Relaxed point defects in Ba6Si2O (P21/c)

Each is one defect in a periodic cell, named by the atoms that it adds and removes. Nearby atoms may have rearranged, and its site needn't be the most stable one. Unless it was free, the lattice is the bulk crystal's, which may come from another functional.

N in place of one O atom (Ba36NO5Si12, charge +1), loosely relaxed in r2SCAN:
54
Lattice="7.5841 8.1448 0.0077 7.5956 0 10.9815 7.5727 -8.1448 -10.9661" pbc="T T T"
Si 7.341 -4.669 -8.254
Si 11.649 -0.648 -8.29
Ba 15.947 0.246 -8.24
Ba 10.559 -3.819 -8.094
Ba 13.572 -2.584 -6.095
Ba 6.169 -2.44 -6.086
Ba 12.882 1.562 -6.123
O 11.394 -4.028 -5.478
Ba 9.178 -5.418 -4.885
Ba 17.543 -1.535 -4.914
Ba 10.011 -1.533 -4.832
Ba 12.2 -4.243 -2.869
Si 11.287 0.744 -2.81
Si 18.777 0.704 -2.752
Si 15.452 -3.385 -2.737
Si 7.955 -3.289 -2.69
Ba 12.337 3.911 -2.681
O 9.828 4.647 -2.699
Ba 14.463 -0.193 -2.601
Ba 6.786 -0.04 -2.598
N 8.484 5.223 -2.117
Ba 9.034 2.747 -0.798
Ba 16.618 -5.6 -0.583
Ba 2.553 -1.506 -0.612
Ba 9.902 -1.245 -0.636
Ba 16.589 2.549 -0.585
Ba 17.478 -1.324 -0.513
O 7.681 0.119 -0.017
O 15.225 0.056 0.029
Ba 12.866 -6.602 0.544
Ba 6.19 5.492 0.539
Ba 6.392 -2.399 0.615
Ba 13.862 -2.381 0.607
Ba 5.446 1.526 0.559
Ba 13.016 1.496 0.638
Ba 8.472 0.292 2.59
Ba 10.644 -3.72 2.718
Si 3.967 -0.569 2.728
Ba 16.032 0.332 2.669
Si 11.67 -0.55 2.798
Si 7.38 3.448 2.781
Si 15.042 3.504 2.777
Ba 10.59 4.325 2.823
Ba 13.528 5.541 4.843
Ba 5.18 1.617 4.876
Ba 12.775 1.687 4.988
O 11.266 4.081 5.369
Ba 9.042 2.61 5.989
Ba 16.718 2.686 6.17
Ba 9.853 -1.663 6.334
Ba 11.682 3.905 8.074
Si 11.117 0.692 8.166
Si 14.649 4.394 8.184
Ba 6.791 -0.461 8.277

N in place of one O atom (Ba72NO11Si24, charge -1), relaxed in r2SCAN:
108
Lattice="-7.5956 8.1448 -10.9815 -7.5956 -8.1448 -10.9815 -15.1568 8.1448 10.9584" pbc="T T T"
Ba -14.395 0.269 -19.342
Ba -17.584 1.64 -17.089
Ba -12.78 -1.621 -15.873
Ba -13.648 2.619 -15.903
Ba -10.622 -4.338 -13.832
Ba -18.205 3.807 -13.838
Ba -10.627 3.804 -13.83
Si -11.579 0.601 -13.748
Si -22.587 4.671 -13.738
Si -15.006 4.68 -13.721
Ba -15.971 -0.275 -13.625
Ba -12.936 -1.453 -11.574
Ba -21.393 2.445 -11.61
Ba -13.804 2.44 -11.614
Ba -20.528 6.683 -11.579
Ba -12.94 6.693 -11.567
O -15.18 -0.006 -10.981
O -7.596 0 -10.982
O -15.185 8.144 -10.986
N -7.596 8.143 -10.981
Ba -9.821 -6.696 -10.371
Ba -8.976 -2.439 -10.373
Ba -17.416 1.459 -10.402
Ba -9.828 1.48 -10.387
Ba -24.163 5.7 -10.385
Ba -16.558 5.7 -10.382
Ba -8.945 5.74 -10.387
Ba -21.995 8.4 -8.356
Ba -14.405 0.268 -8.348
Ba -6.816 0.251 -8.341
Si -22.94 3.475 -8.272
Si -15.363 3.477 -8.253
Ba -14.426 8.402 -8.342
Si -7.769 -4.63 -8.213
Si -18.777 -0.605 -8.244
Si -11.204 -0.596 -8.23
Si -7.766 3.46 -8.236
Ba -12.153 4.336 -8.154
Si -26.322 7.537 -8.229
Si -18.784 7.544 -8.244
Si -11.246 7.54 -8.181
Ba -12.15 -3.815 -8.147
Ba -19.74 4.335 -8.146
Ba -16.728 -2.61 -6.085
Ba -9.153 -2.593 -6.067
Ba -17.591 1.623 -6.107
Ba -9.995 1.635 -6.112
Ba -24.307 5.527 -6.093
Ba -16.733 5.527 -6.084
Ba -9.144 5.536 -6.093
Ba -25.155 9.781 -6.118
Ba -17.585 9.776 -6.118
O -11.388 -4.068 -5.496
O -3.798 -4.073 -5.491
O -18.97 4.074 -5.506
O -11.378 4.07 -5.498
O -3.798 4.072 -5.491
O -18.96 12.212 -5.509
Ba -12.763 -1.632 -4.887
Ba -5.194 -1.637 -4.887
Ba -21.205 2.607 -4.912
Ba -13.616 2.617 -4.92
Ba -6.041 2.617 -4.912
Ba -20.354 6.509 -4.893
Ba -12.758 6.521 -4.898
Ba -21.196 10.736 -4.938
Ba -13.62 10.753 -4.92
Ba -18.196 3.808 -2.85
Ba -10.608 3.809 -2.858
Ba -18.198 11.959 -2.858
Si -19.103 0.604 -2.824
Si -11.564 0.6 -2.761
Si -4.026 0.606 -2.776
Si -22.583 4.684 -2.768
Si -14.986 4.667 -2.751
Si -19.144 8.739 -2.775
Si -11.572 8.749 -2.76
Si -22.58 12.773 -2.792
Ba -15.923 -0.258 -2.662
Si -7.409 4.668 -2.733
Ba -23.533 7.893 -2.664
Ba -15.943 7.876 -2.657
Ba -8.354 -0.256 -2.649
Ba -21.404 2.403 -0.618
Ba -13.792 2.444 -0.622
Ba -6.186 2.444 -0.62
Ba -20.521 6.664 -0.618
Ba -12.933 6.685 -0.603
Ba -21.372 10.583 -0.632
Ba -20.528 14.839 -0.634
O -15.164 -0.001 -0.019
O -15.169 8.149 -0.023
Ba -17.409 1.45 0.562
Ba -9.821 1.461 0.574
Ba -16.545 5.704 0.609
Ba -8.955 5.699 0.605
Ba -17.413 9.597 0.569
Ba -14.378 8.418 2.62
Si -15.342 3.464 2.715
Si -7.761 3.473 2.733
Si -18.77 7.543 2.743
Ba -19.722 4.339 2.825
Ba -12.144 4.337 2.833
Ba -19.727 12.482 2.827
Ba -16.701 5.525 4.897
Ba -17.568 9.764 4.869
Ba -12.765 6.504 6.084
Ba -15.953 7.874 8.338

One O vacancy (Ba36O5Si12), relaxed in r2SCAN:
53
Lattice="7.5841 8.1448 0.0077 7.5956 0 10.9815 7.5727 -8.1448 -10.9661" pbc="T T T"
Si 7.337 -4.724 -8.197
Si 11.582 -0.654 -8.17
Ba 15.958 0.252 -8.175
Ba 10.55 -3.836 -8.072
Ba 6.025 -2.634 -6.036
Ba 13.574 -2.634 -6.028
Ba 12.746 1.62 -6.038
O 3.786 -4.072 -5.483
O 11.356 -4.072 -5.447
Ba 9.148 -5.521 -4.855
Ba 9.956 -1.61 -4.834
Ba 17.574 -1.606 -4.84
Ba 12.198 -4.331 -2.822
Ba 12.1 3.877 -2.813
Si 7.745 -3.455 -2.712
Si 15.41 -3.422 -2.75
Si 18.767 0.646 -2.72
Si 11.144 0.651 -2.739
Ba 6.764 -0.238 -2.617
Ba 14.34 -0.243 -2.601
Ba 16.671 -5.567 -0.633
Ba 2.327 -1.456 -0.596
Ba 9.83 -1.439 -0.572
Ba 17.387 -1.418 -0.585
Ba 8.935 2.465 -0.629
Ba 16.551 2.472 -0.584
O 7.577 -0.023 0.029
O 15.174 0.025 -0.007
Ba 6.199 -2.469 0.607
Ba 5.364 1.419 0.608
Ba 12.92 1.44 0.594
Ba 20.423 1.458 0.618
Ba 13.815 -2.462 0.652
Ba 6.08 5.57 0.658
Ba 8.411 0.245 2.623
Ba 15.987 0.24 2.639
Si 3.985 -0.643 2.745
Si 15.006 3.457 2.734
Ba 10.65 -3.875 2.836
Si 11.607 -0.649 2.763
Si 7.341 3.424 2.773
Ba 10.554 4.334 2.846
Ba 5.18 1.608 4.864
Ba 12.796 1.613 4.856
Ba 13.605 5.523 4.878
O 11.397 4.074 5.471
Ba 10.007 -1.617 6.061
Ba 9.179 2.635 6.052
Ba 16.727 2.636 6.059
Ba 12.203 3.838 8.095
Ba 6.795 -0.249 8.198
Si 11.17 0.657 8.194
Si 15.416 4.726 8.218

One O vacancy (Ba36O5Si12, charge +2), relaxed in r2SCAN:
53
Lattice="7.5841 8.1448 0.0077 7.5956 0 10.9815 7.5727 -8.1448 -10.9661" pbc="T T T"
Si 7.365 -4.703 -8.276
Si 11.604 -0.619 -8.221
Ba 15.926 0.219 -8.155
Ba 10.569 -3.82 -8.055
Ba 6.032 -2.63 -6.084
Ba 12.761 1.638 -6.09
Ba 13.585 -2.627 -6.049
O 3.787 -4.072 -5.484
O 11.361 -4.052 -5.453
Ba 9.153 -5.495 -4.864
Ba 9.973 -1.581 -4.816
Ba 17.582 -1.607 -4.834
Ba 12.173 -4.299 -2.858
Ba 12.15 3.85 -2.857
Si 7.78 -3.452 -2.707
Si 15.407 -3.434 -2.721
Si 11.183 0.654 -2.697
Si 18.773 0.651 -2.722
Ba 6.762 -0.245 -2.635
Ba 14.389 -0.232 -2.62
Ba 16.687 -5.554 -0.578
Ba 9.816 -1.446 -0.553
Ba 8.958 2.435 -0.578
Ba 16.528 2.452 -0.568
Ba 9.906 6.6 -0.552
Ba 17.414 -1.407 -0.548
O 7.581 -0.007 0.019
O 15.168 0.009 0.002
Ba 12.844 -6.599 0.574
Ba 6.222 -2.448 0.591
Ba 13.792 -2.432 0.601
Ba 5.335 1.408 0.571
Ba 12.934 1.447 0.576
Ba 6.064 5.558 0.601
Ba 8.361 0.234 2.643
Si 11.568 -0.652 2.721
Si 3.98 -0.648 2.748
Ba 15.988 0.246 2.657
Si 7.345 3.437 2.743
Si 14.97 3.454 2.729
Ba 10.6 -3.848 2.88
Ba 10.579 4.303 2.883
Ba 12.78 1.583 4.838
Ba 5.173 1.61 4.858
Ba 13.601 5.497 4.889
O 11.392 4.054 5.477
Ba 9.994 -1.636 6.111
Ba 9.169 2.63 6.072
Ba 16.722 2.631 6.107
Ba 12.182 3.822 8.079
Ba 6.828 -0.217 8.178
Si 11.146 0.621 8.246
Si 15.387 4.705 8.296

One O vacancy (Ba36O5Si12, charge +1, atomic moments summing to 0.2 μB), loosely relaxed in r2SCAN:
53
Lattice="7.5841 8.1448 0.0077 7.5956 0 10.9815 7.5727 -8.1448 -10.9661" pbc="T T T"
Si 7.346 -4.698 -8.251
Si 11.586 -0.642 -8.183
Ba 15.948 0.249 -8.189
Ba 10.547 -3.832 -8.054
Ba 6.02 -2.622 -6.056
Ba 12.753 1.63 -6.051
Ba 13.581 -2.623 -6.029
O 11.362 -4.065 -5.446
Ba 9.141 -5.496 -4.852
Ba 9.965 -1.595 -4.829
Ba 17.572 -1.605 -4.829
Ba 12.17 -4.313 -2.842
Ba 12.135 3.864 -2.844
Si 7.769 -3.443 -2.71
Si 15.396 -3.424 -2.741
Si 11.149 0.661 -2.719
Si 18.755 0.652 -2.722
Ba 6.757 -0.245 -2.635
Ba 14.355 -0.22 -2.613
Ba 16.657 -5.564 -0.597
Ba 9.815 -1.429 -0.564
Ba 17.403 -1.41 -0.574
Ba 8.962 2.445 -0.589
Ba 16.516 2.45 -0.565
Ba 9.885 6.677 -0.573
O 7.575 0.001 0.015
O 15.164 0.007 0.005
Ba 12.847 -6.669 0.599
Ba 6.224 -2.44 0.588
Ba 13.779 -2.434 0.617
Ba 5.334 1.417 0.595
Ba 12.922 1.435 0.587
Ba 6.085 5.571 0.622
Ba 8.384 0.226 2.633
Si 11.59 -0.65 2.742
Si 3.985 -0.644 2.745
Ba 15.984 0.257 2.655
Si 14.97 3.454 2.727
Si 7.347 3.43 2.761
Ba 10.605 -3.852 2.87
Ba 10.576 4.318 2.866
Ba 5.171 1.613 4.848
Ba 12.782 1.606 4.847
Ba 13.6 5.504 4.87
O 11.377 -4.069 5.499
O 11.383 4.068 5.471
Ba 9.993 -1.619 6.075
Ba 9.162 2.628 6.053
Ba 16.72 2.635 6.078
Ba 12.191 3.842 8.082
Ba 6.795 -0.243 8.217
Si 11.157 0.649 8.21
Si 15.395 4.705 8.27

One interstitial O atom (Ba36O7Si12, charge -2), relaxed in r2SCAN:
55
Lattice="7.5841 8.1448 0.0077 7.5956 0 10.9815 7.5727 -8.1448 -10.9661" pbc="T T T"
O 10.31 -6.072 -9.593
Ba 8.723 -7.654 -8.463
Ba 10.427 -3.951 -8.258
Si 11.518 -0.55 -8.251
Si 7.129 -4.545 -8.151
Ba 13.542 -2.564 -6.12
Ba 12.814 1.637 -6.115
Ba 5.915 -2.536 -5.965
O 11.303 -3.978 -5.471
O 11.326 4.083 -5.437
Ba 9.106 -5.434 -4.914
Ba 9.957 -1.599 -4.933
Ba 17.605 -1.608 -4.85
Ba 12.11 -4.224 -2.868
Si 15.303 -3.346 -2.806
Si 18.713 0.733 -2.763
Ba 12.061 3.82 -2.809
Si 7.718 -3.461 -2.719
Ba 14.395 -0.176 -2.651
Si 11.157 0.596 -2.731
Ba 6.781 -0.26 -2.532
Ba 16.588 -5.658 -0.687
Ba 17.441 -1.358 -0.618
Ba 16.543 2.481 -0.569
Ba 9.804 6.726 -0.555
Ba 9.814 -1.469 -0.543
Ba 8.876 2.431 -0.498
O 15.188 -8.069 -0.048
O 7.616 -0.114 0.049
O 15.155 0.046 -0.012
Ba 12.977 -6.622 0.623
Ba 13.772 -2.423 0.579
Ba 12.91 1.443 0.569
Ba 6.184 -2.463 0.667
Ba 5.059 1.466 0.746
Ba 6.23 5.788 0.721
Ba 15.927 0.217 2.621
Si 11.488 -0.601 2.72
Ba 8.234 0.192 2.66
Si 15.009 3.4 2.734
Si 7.322 3.41 2.779
Ba 10.643 -3.841 2.88
Ba 10.587 4.227 2.892
Si 4.251 -0.907 2.97
Ba 5.187 1.612 4.926
Ba 12.742 1.569 4.869
Ba 13.662 5.364 4.985
O 11.413 3.93 5.509
Ba 9.904 -1.62 6.141
Ba 9.13 2.631 6.091
Ba 16.751 2.581 6.099
Ba 12.326 3.74 8.119
Si 11.197 0.575 8.213
Si 15.506 4.688 8.31
Ba 6.716 -0.312 8.38

One interstitial O atom (Ba36O7Si12), relaxed in r2SCAN:
55
Lattice="7.5841 8.1448 0.0077 7.5956 0 10.9815 7.5727 -8.1448 -10.9661" pbc="T T T"
Ba 10.723 -3.899 -8.261
Ba 15.891 0.168 -8.338
Si 7.443 -4.684 -8.229
Si 11.585 -0.647 -8.226
Ba 6.013 -2.619 -6.08
Ba 13.587 -2.634 -6.054
Ba 12.759 1.616 -6.103
O 3.788 -4.074 -5.484
O 11.395 -4.115 -5.503
Ba 9.154 -5.534 -4.971
Ba 9.976 -1.65 -4.896
Ba 17.545 -1.626 -4.831
Ba 12.152 -4.366 -2.86
Si 7.83 -3.486 -2.753
Si 11.196 0.6 -2.759
Ba 12.209 3.804 -2.85
Si 15.386 -3.527 -2.652
Si 18.781 0.542 -2.668
Ba 6.79 -0.267 -2.623
Ba 14.403 -0.289 -2.596
Ba 9.811 -1.453 -0.592
Ba 8.981 2.447 -0.619
Ba 16.57 2.405 -0.616
Ba 9.782 6.683 -0.567
Ba 16.739 -5.63 -0.474
Ba 17.434 -1.59 -0.475
O 7.567 0.038 -0.013
O 15.2 -0.041 0.032
O 3.802 4.048 0.011
O 7.584 8.136 0.008
Ba 5.315 1.597 0.499
Ba 6.017 5.617 0.5
Ba 12.973 -6.694 0.589
Ba 13.777 -2.457 0.64
Ba 6.187 -2.403 0.637
Ba 12.948 1.45 0.611
Ba 8.354 0.289 2.616
Ba 15.968 0.266 2.647
Si 3.974 -0.546 2.691
Si 7.375 3.524 2.681
Si 11.561 -0.603 2.777
Si 14.926 3.484 2.772
Ba 10.548 -3.807 2.872
Ba 10.608 4.359 2.881
Ba 5.211 1.62 4.856
Ba 12.778 1.644 4.919
Ba 13.602 5.527 4.994
O 11.363 4.108 5.53
Ba 9.994 -1.622 6.122
Ba 9.166 2.628 6.076
Ba 16.743 2.614 6.1
Si 11.17 0.636 8.246
Ba 12.032 3.889 8.283
Si 15.309 4.674 8.25
Ba 6.862 -0.181 8.362

One interstitial O atom (Ba36O7Si12, charge -1, atomic moments summing to 0.3 μB), relaxed in r2SCAN:
55
Lattice="7.5841 8.1448 0.0077 7.5956 0 10.9815 7.5727 -8.1448 -10.9661" pbc="T T T"
O 10.355 -5.976 -9.612
Ba 8.751 -7.62 -8.46
Si 11.512 -0.607 -8.27
Si 7.118 -4.564 -8.168
Ba 10.406 -3.915 -8.177
Ba 13.528 -2.566 -6.128
Ba 12.794 1.611 -6.145
Ba 5.927 -2.556 -5.967
O 11.296 -4.009 -5.466
Ba 9.111 -5.468 -4.862
Ba 9.933 -1.614 -4.884
Ba 17.582 -1.58 -4.906
Ba 12.15 -4.254 -2.87
Si 15.363 -3.355 -2.779
Ba 12.095 3.796 -2.819
Si 7.732 -3.471 -2.703
Ba 14.381 -0.176 -2.656
Si 11.155 0.597 -2.74
Si 18.748 0.681 -2.747
Ba 6.757 -0.258 -2.521
Ba 16.521 -5.719 -0.64
Ba 17.381 -1.373 -0.618
Ba 16.556 2.483 -0.552
Ba 9.836 6.687 -0.565
Ba 9.828 -1.464 -0.547
Ba 8.865 2.438 -0.523
O 7.634 -0.103 0.044
O 15.169 0.048 -0.021
Ba 12.933 -6.667 0.621
Ba 13.751 -2.428 0.585
Ba 12.917 1.447 0.569
Ba 6.216 -2.465 0.671
Ba 6.235 5.82 0.666
Ba 5.071 1.46 0.752
Ba 8.267 0.224 2.649
Ba 15.92 0.208 2.629
Si 11.506 -0.59 2.731
Si 15.009 3.389 2.747
Si 7.348 3.465 2.736
Ba 10.633 -3.824 2.886
Si 4.239 -0.897 2.947
Ba 10.638 4.203 2.879
Ba 5.179 1.605 4.909
Ba 12.766 1.56 4.91
Ba 13.682 5.389 4.983
O 11.439 3.939 5.517
O 18.912 4.091 5.546
Ba 9.928 -1.618 6.146
Ba 9.125 2.647 6.063
Ba 16.737 2.591 6.099
Ba 12.18 3.815 8.106
Si 11.164 0.62 8.228
Ba 6.768 -0.28 8.345
Si 15.407 4.694 8.298
O 7.637 0.024 10.952

Si in place of one O atom (Ba36O5Si13, charge -2), relaxed in r2SCAN:
54
Lattice="7.5841 8.1448 0.0077 7.5956 0 10.9815 7.5727 -8.1448 -10.9661" pbc="T T T"
Si 7.367 -4.487 -8.174
Ba 8.68 -7.671 -8.123
Ba 10.574 -3.755 -8.072
Si 11.385 -0.61 -8.063
Ba 12.801 1.689 -6.16
Ba 13.619 -2.56 -6.065
Ba 5.963 -2.533 -5.997
O 3.787 -4.073 -5.485
O 11.395 -4.034 -5.443
Ba 9.118 -5.448 -4.867
Ba 10.003 -1.601 -4.863
Ba 17.561 -1.659 -4.828
Ba 12.195 3.765 -2.851
Ba 12.175 -4.338 -2.847
Si 15.345 -3.356 -2.841
Si 7.79 -3.435 -2.703
Ba 6.905 -0.19 -2.659
Si 11.209 0.601 -2.711
Si 18.515 0.685 -2.746
Ba 14.445 -0.199 -2.633
Ba 2.507 -1.597 -0.778
Ba 16.581 -5.433 -0.632
Ba 9.837 -1.441 -0.561
Ba 8.999 2.423 -0.553
Ba 16.532 2.489 -0.57
Ba 17.421 -1.385 -0.512
Si 0.001 -0.001 0
O 7.631 0.023 0.001
O 15.12 -0.022 0.021
Ba 5.329 1.385 0.533
Ba 6.218 -2.488 0.592
Ba 13.751 -2.422 0.576
Ba 12.913 1.441 0.583
Ba 6.169 5.435 0.655
Ba 20.244 1.596 0.795
Si 11.542 -0.602 2.734
Ba 8.306 0.199 2.655
Ba 15.847 0.19 2.68
Si 14.963 3.435 2.725
Si 4.239 -0.684 2.77
Ba 10.558 -3.766 2.871
Si 7.406 3.357 2.862
Ba 10.575 4.342 2.869
Ba 12.748 1.603 4.884
Ba 5.192 1.661 4.851
Ba 13.635 5.448 4.89
O 11.356 4.035 5.464
Ba 16.79 2.533 6.019
Ba 9.133 2.561 6.087
Ba 9.953 -1.688 6.179
Si 11.366 0.611 8.084
Ba 12.178 3.755 8.093
Ba 14.073 7.672 8.146
Si 15.384 4.488 8.193

Si in place of one O atom (Ba36O5Si13), relaxed in r2SCAN:
54
Lattice="7.5841 8.1448 0.0077 7.5956 0 10.9815 7.5727 -8.1448 -10.9661" pbc="T T T"
Si 7.363 -4.534 -8.159
Ba 10.56 -3.758 -8.057
Ba 16.176 0.38 -8.101
Si 11.41 -0.605 -8.048
Ba 12.767 1.682 -6.086
Ba 5.984 -2.554 -5.988
Ba 13.605 -2.582 -6.041
O 3.786 -4.073 -5.484
O 11.373 -4.023 -5.445
Ba 9.119 -5.429 -4.871
Ba 17.603 -1.657 -4.831
Ba 10.013 -1.597 -4.843
Ba 12.17 -4.323 -2.844
Si 15.358 -3.343 -2.85
Ba 12.158 3.793 -2.843
Si 7.767 -3.424 -2.698
Ba 6.893 -0.182 -2.662
Si 11.224 0.622 -2.709
Si 18.543 0.691 -2.745
Ba 14.463 -0.184 -2.609
Ba 2.504 -1.59 -0.762
Ba 16.6 -5.447 -0.661
Ba 9.842 -1.422 -0.556
Ba 8.974 2.44 -0.565
Ba 16.524 2.504 -0.563
Ba 17.427 -1.367 -0.507
Si 0 0 0
O 7.621 0.03 -0.002
O 15.13 -0.03 0.022
Ba 5.323 1.367 0.528
Ba 6.227 -2.503 0.585
Ba 13.777 -2.44 0.586
Ba 12.91 1.422 0.578
Ba 6.151 5.448 0.683
Ba 20.247 1.59 0.782
Ba 8.288 0.186 2.63
Si 11.526 -0.622 2.73
Ba 15.858 0.181 2.683
Si 14.984 3.424 2.72
Si 4.209 -0.689 2.768
Ba 10.594 -3.794 2.864
Si 7.393 3.345 2.872
Ba 10.58 4.325 2.866
Ba 12.738 1.598 4.864
Ba 5.15 1.658 4.854
Ba 13.634 5.429 4.893
O 11.379 4.024 5.467
Ba 16.769 2.554 6.009
Ba 9.985 -1.681 6.105
Ba 9.147 2.583 6.063
Ba 6.576 -0.378 8.123
Si 11.341 0.606 8.069
Ba 12.192 3.758 8.079
Si 15.389 4.536 8.179

Si in place of one O atom (Ba36O5Si13, charge -1, atomic moments summing to 0.2 μB), relaxed in r2SCAN:
54
Lattice="7.5841 8.1448 0.0077 7.5956 0 10.9815 7.5727 -8.1448 -10.9661" pbc="T T T"
Si 7.423 -4.507 -8.168
Si 11.417 -0.656 -8.094
Ba 16.224 0.444 -8.09
Ba 10.625 -3.79 -8.026
Ba 12.787 1.681 -6.171
Ba 13.623 -2.57 -6.058
Ba 5.978 -2.548 -6.011
O 3.787 -4.073 -5.484
O 11.374 -4.031 -5.44
Ba 9.11 -5.453 -4.851
Ba 9.99 -1.591 -4.859
Ba 17.563 -1.642 -4.836
Ba 12.202 3.764 -2.859
Ba 12.184 -4.334 -2.849
Si 15.382 -3.382 -2.792
Si 7.784 -3.424 -2.703
Ba 6.888 -0.18 -2.657
Si 11.194 0.612 -2.714
Si 18.534 0.673 -2.731
Ba 14.411 -0.203 -2.64
Ba 2.526 -1.579 -0.747
Ba 16.63 -5.495 -0.593
Ba 9.836 -1.437 -0.56
Ba 8.993 2.447 -0.561
Ba 16.529 2.506 -0.573
Ba 17.346 -1.384 -0.529
Si 0 0 0
O 7.63 0.025 0.012
O 15.121 -0.025 0.01
Ba 6.221 -2.505 0.594
Ba 13.757 -2.446 0.583
Ba 5.405 1.384 0.55
Ba 12.914 1.437 0.581
Ba 6.121 5.496 0.615
Ba 20.225 1.578 0.766
Si 11.557 -0.612 2.736
Ba 8.34 0.204 2.661
Ba 15.863 0.181 2.678
Si 14.967 3.424 2.724
Si 4.218 -0.672 2.754
Si 7.369 3.382 2.813
Ba 10.55 -3.765 2.88
Ba 10.566 4.336 2.871
Ba 5.19 1.643 4.859
Ba 12.761 1.593 4.88
Ba 13.643 5.453 4.873
O 11.378 4.032 5.462
Ba 16.774 2.548 6.033
Ba 9.129 2.571 6.08
Ba 9.966 -1.68 6.19
Ba 12.127 3.791 8.047
Ba 6.528 -0.443 8.112
Si 11.334 0.656 8.115
Si 15.329 4.508 8.188

One Si vacancy (Ba36O6Si11), relaxed in r2SCAN:
53
Lattice="7.5841 8.1448 0.0077 7.5956 0 10.9815 7.5727 -8.1448 -10.9661" pbc="T T T"
Ba 15.943 0.231 -8.355
Si 7.29 -4.704 -8.278
Si 11.612 -0.653 -8.203
Ba 10.504 -3.83 -8.079
Ba 12.844 1.683 -6.232
Ba 13.595 -2.628 -6.076
Ba 6.095 -2.625 -6.016
O 11.368 -4.101 -5.474
O 11.425 4.021 -5.443
Ba 17.516 -1.607 -4.85
Ba 9.169 -5.58 -4.827
Ba 10.119 -1.665 -4.791
Ba 12.32 -4.388 -2.864
Ba 12.168 3.785 -2.887
Si 7.789 -3.45 -2.721
Si 15.495 -3.446 -2.717
Si 18.779 0.577 -2.731
Ba 6.664 -0.304 -2.588
Ba 14.25 -0.326 -2.565
Ba 9.881 -1.412 -0.779
Ba 16.531 -5.69 -0.583
Ba 17.379 -1.45 -0.573
Ba 16.544 2.422 -0.614
Ba 8.8 2.51 -0.583
Ba 9.808 6.676 -0.596
O 7.576 -0.004 -0.025
O 15.149 -0.005 0.044
O 7.579 8.112 0.009
Ba 20.481 1.412 0.543
Ba 6.253 -2.465 0.604
Ba 13.745 -2.417 0.623
Ba 5.288 1.441 0.566
Ba 6.157 5.698 0.621
Ba 13.005 1.508 0.77
Ba 8.424 0.24 2.583
Si 3.994 -0.651 2.709
Ba 16.011 0.218 2.691
Si 7.384 3.442 2.702
Si 11.629 -0.59 2.84
Si 15.003 3.465 2.781
Ba 10.635 -3.793 2.866
Ba 10.599 4.293 2.873
Ba 5.196 1.615 4.811
Ba 13.595 5.556 4.92
Ba 12.793 1.654 4.979
O 11.381 4.092 5.499
Ba 9.143 2.629 6.041
Ba 16.676 2.684 6.028
Ba 9.997 -1.588 6.114
Ba 12.1 3.887 8.143
Si 11.092 0.68 8.223
Si 15.346 4.717 8.212
Ba 6.839 -0.226 8.337

One Si vacancy (Ba36O6Si11, charge +2), loosely relaxed in r2SCAN:
53
Lattice="7.5841 8.1448 0.0077 7.5956 0 10.9815 7.5727 -8.1448 -10.9661" pbc="T T T"
Ba 15.929 0.19 -8.362
Si 7.317 -4.711 -8.254
Si 11.599 -0.683 -8.214
Ba 10.545 -3.886 -8.143
Ba 12.801 1.686 -6.26
Ba 13.607 -2.651 -6.08
Ba 6.04 -2.584 -6.069
O 11.353 -4.06 -5.493
O 11.429 3.98 -5.46
Ba 9.137 -5.557 -4.891
Ba 10.046 -1.656 -4.921
Ba 17.543 -1.623 -4.867
Ba 12.169 -4.368 -2.855
Ba 12.23 3.795 -2.902
Si 7.847 -3.389 -2.732
Si 15.376 -3.429 -2.711
Si 18.748 0.61 -2.734
Ba 14.366 -0.303 -2.564
Ba 6.696 -0.235 -2.623
Ba 16.533 -5.699 -0.586
Ba 9.845 -1.374 -0.638
Ba 16.574 2.464 -0.614
Ba 9.797 6.642 -0.565
Ba 17.408 -1.469 -0.546
Ba 8.834 2.518 -0.488
O 7.619 -0.007 -0.015
O 15.188 0.012 0.035
O 7.563 8.083 0.012
Ba 12.904 -6.734 0.536
Ba 6.22 -2.44 0.61
Ba 13.801 -2.433 0.626
Ba 5.271 1.389 0.588
Ba 6.151 5.687 0.619
Ba 13.048 1.516 0.795
Si 3.975 -0.668 2.743
Ba 8.399 0.228 2.653
Ba 16.042 0.253 2.656
Si 7.415 3.443 2.701
Ba 10.648 -3.77 2.848
Si 11.612 -0.582 2.794
Si 15.021 3.493 2.782
Ba 10.617 4.271 2.889
Ba 5.179 1.603 4.836
Ba 13.59 5.556 4.942
Ba 12.774 1.618 4.977
O 11.364 4.065 5.511
Ba 16.676 2.687 5.988
Ba 9.983 -1.611 6.118
Ba 9.12 2.617 6.089
Ba 12.121 3.827 8.14
Si 15.353 4.654 8.223
Ba 6.789 -0.264 8.347
Si 11.131 0.611 8.25

One Si vacancy (Ba36O6Si11, charge +1, atomic moments summing to 0.3 μB), relaxed in r2SCAN:
53
Lattice="7.5841 8.1448 0.0077 7.5956 0 10.9815 7.5727 -8.1448 -10.9661" pbc="T T T"
Ba 15.937 0.209 -8.354
Si 7.317 -4.706 -8.272
Si 11.586 -0.664 -8.209
Ba 10.53 -3.847 -8.098
Ba 12.836 1.681 -6.255
Ba 13.589 -2.635 -6.08
Ba 6.062 -2.618 -6.038
O 11.356 -4.075 -5.471
O 11.433 3.973 -5.459
Ba 9.158 -5.557 -4.856
Ba 17.537 -1.616 -4.863
Ba 10.082 -1.626 -4.823
Ba 12.241 -4.375 -2.859
Ba 12.203 3.763 -2.896
Si 15.451 -3.453 -2.715
Si 7.802 -3.428 -2.728
Si 18.756 0.584 -2.725
Ba 6.682 -0.276 -2.602
Ba 14.314 -0.332 -2.57
Ba 9.857 -1.377 -0.729
Ba 16.527 -5.704 -0.589
Ba 17.395 -1.461 -0.557
Ba 16.554 2.438 -0.611
Ba 8.814 2.497 -0.565
Ba 9.792 6.647 -0.592
O 7.587 -0.022 -0.013
O 15.164 0.009 0.035
O 7.569 8.092 0.01
Ba 6.24 -2.453 0.61
Ba 13.761 -2.426 0.627
Ba 5.283 1.419 0.57
Ba 20.488 1.402 0.553
Ba 6.155 5.683 0.617
Ba 13.03 1.515 0.788
Ba 8.411 0.236 2.612
Si 3.984 -0.666 2.731
Ba 16.018 0.227 2.676
Si 7.389 3.443 2.701
Si 11.621 -0.598 2.823
Si 15.012 3.464 2.79
Ba 10.631 -3.787 2.855
Ba 10.603 4.267 2.872
Ba 5.199 1.608 4.814
Ba 13.593 5.541 4.935
Ba 12.777 1.634 4.98
O 11.366 4.071 5.5
Ba 16.681 2.667 6.023
Ba 9.975 -1.603 6.117
Ba 9.13 2.618 6.06
Ba 12.096 3.858 8.146
Si 11.108 0.637 8.238
Si 15.341 4.681 8.211
Ba 6.814 -0.247 8.341
